Relaxed surfaces of CsBa5Sb24Ti17Nb (Fmm2)

Miller indices refer to the conventional cell with roughly a = 17.8 Å, b = 10.2 Å, c = 26.3 Å. A slab's termination, or an adsorbate's site, needn't be the most stable one. Unless it was free, the lattice is the bulk crystal's, which may come from another functional.

A (011) slab (15 Ba, 3 Cs, 3 Nb, 72 Sb and 51 Ti atoms), relaxed in r2SCAN+rVV10 with the first 60 atoms held:
144
Lattice="14.0845 0 0 0 17.7663 0 0 0 30.7264" pbc="T T F"
Sb 8.879 0 12.4
Sb 8.838 5.924 12.384
Sb 8.838 11.843 12.384
Sb 5.663 2.973 12.941
Sb 5.663 14.794 12.941
Sb 1.034 2.992 13.007
Sb 1.073 8.883 13.034
Sb 5.693 8.883 13.001
Sb 1.034 14.775 13.007
Sb 11.986 0 13.606
Sb 11.947 5.916 13.591
Sb 11.947 11.85 13.591
Ti 12.449 2.96 13.786
Nb 12.442 8.883 13.783
Ti 12.449 14.806 13.786
Sb 5.089 0 14.559
Ti 7.404 1.496 14.551
Sb 9.778 2.952 14.589
Ti 7.396 4.442 14.558
Sb 5.026 5.911 14.582
Ti 7.398 7.387 14.569
Sb 9.75 8.883 14.615
Ti 7.398 10.379 14.569
Sb 5.026 11.856 14.582
Ti 7.396 13.325 14.558
Sb 9.778 14.814 14.589
Ti 7.404 16.27 14.551
Ba 1.159 5.925 14.871
Ba 1.159 11.842 14.871
Cs 1.385 0 14.958
Ba 3.683 2.914 15.85
Ba 3.731 8.883 15.869
Ba 3.683 14.852 15.85
Sb 9.172 0 16.104
Sb 9.175 5.931 16.142
Sb 9.175 11.835 16.142
Ti 11.56 1.464 16.187
Sb 13.894 2.992 16.162
Ti 11.527 4.442 16.161
Ti 11.569 7.419 16.165
Sb 13.941 8.883 16.168
Ti 11.569 10.347 16.165
Ti 11.527 13.325 16.161
Sb 13.894 14.775 16.162
Ti 11.56 16.302 16.187
Ti 6.51 0 16.947
Ti 6.502 5.916 16.944
Ti 6.502 11.851 16.944
Sb 6.994 2.96 17.135
Sb 6.994 14.807 17.135
Sb 7.035 8.883 17.151
Sb 3.819 5.911 17.692
Sb 3.819 11.856 17.692
Sb 3.849 0 17.752
Sb 13.313 0 17.785
Sb 13.275 5.891 17.758
Sb 13.275 11.875 17.758
Sb 10.103 2.967 18.342
Sb 10.103 14.799 18.342
Sb 10.142 8.883 18.357
Cs 3.84 8.883 7.447
Sb 7.391 0 8.334
Sb 7.357 5.884 8.369
Sb 7.357 11.882 8.369
Sb 14.071 2.963 8.974
Sb 14.071 14.804 8.974
Nb 0.097 0 9.19
Ti 0.121 5.862 9.211
Sb 0.226 8.883 9.203
Ti 0.121 11.905 9.211
Sb 6.877 2.987 9.595
Sb 11.605 6 9.592
Sb 6.96 8.883 9.565
Sb 11.605 11.767 9.592
Sb 6.877 14.779 9.595
Sb 11.557 0 9.682
Ti 9.146 1.386 9.969
Ti 9.183 4.529 9.968
Ti 9.18 7.284 9.958
Ti 9.18 10.483 9.958
Ti 9.183 13.237 9.968
Ti 9.146 16.381 9.969
Ba 3.11 2.99 10.26
Ba 3.11 14.777 10.26
Ba 5.601 0 11.229
Ba 5.476 6.076 11.223
Ba 5.476 11.691 11.223
Sb 1.834 0 11.304
Sb 11.043 2.939 11.279
Sb 1.776 5.957 11.332
Sb 11.031 8.883 11.267
Sb 1.776 11.81 11.332
Sb 11.043 14.828 11.279
Ti 13.446 1.437 11.371
Ti 13.382 4.487 11.361
Ti 13.382 13.28 11.361
Ti 13.446 16.329 11.371
Ti 13.414 7.415 11.453
Ti 13.414 10.351 11.453
Ti 8.322 2.966 12.177
Ti 8.329 8.883 12.18
Ti 8.322 14.8 12.177
Ti 10.632 5.916 18.548
Ti 10.632 11.851 18.548
Nb 10.62 0 18.562
Ti 5.521 4.423 19.343
Ti 5.562 7.405 19.332
Ti 5.562 10.361 19.332
Ti 5.521 13.343 19.343
Ti 5.527 1.513 19.355
Sb 3.049 2.969 19.449
Sb 7.916 5.904 19.414
Sb 3.172 8.883 19.378
Sb 7.916 11.862 19.414
Sb 3.049 14.798 19.449
Ti 5.527 16.253 19.355
Sb 7.88 0 19.488
Ba 13.363 2.948 19.51
Ba 13.363 14.818 19.51
Cs 13.591 8.883 19.725
Ba 1.743 5.979 20.447
Ba 1.743 11.788 20.447
Ba 1.772 0 20.52
Ti 9.807 1.551 20.736
Ti 9.807 16.215 20.736
Ti 9.735 4.313 20.775
Ti 9.741 7.494 20.776
Ti 9.741 10.272 20.776
Ti 9.735 13.454 20.775
Sb 7.352 2.943 21.101
Sb 7.351 8.883 21.097
Sb 7.352 14.823 21.101
Sb 12.066 0 21.2
Sb 12 5.883 21.191
Sb 12 11.884 21.191
Ti 4.759 2.958 21.558
Ti 4.779 8.883 21.552
Ti 4.759 14.808 21.558
Sb 4.909 0 21.744
Sb 4.88 5.93 21.714
Sb 4.88 11.836 21.714
Sb 11.552 3.039 22.396
Sb 11.552 14.728 22.396
Sb 11.376 8.883 22.491
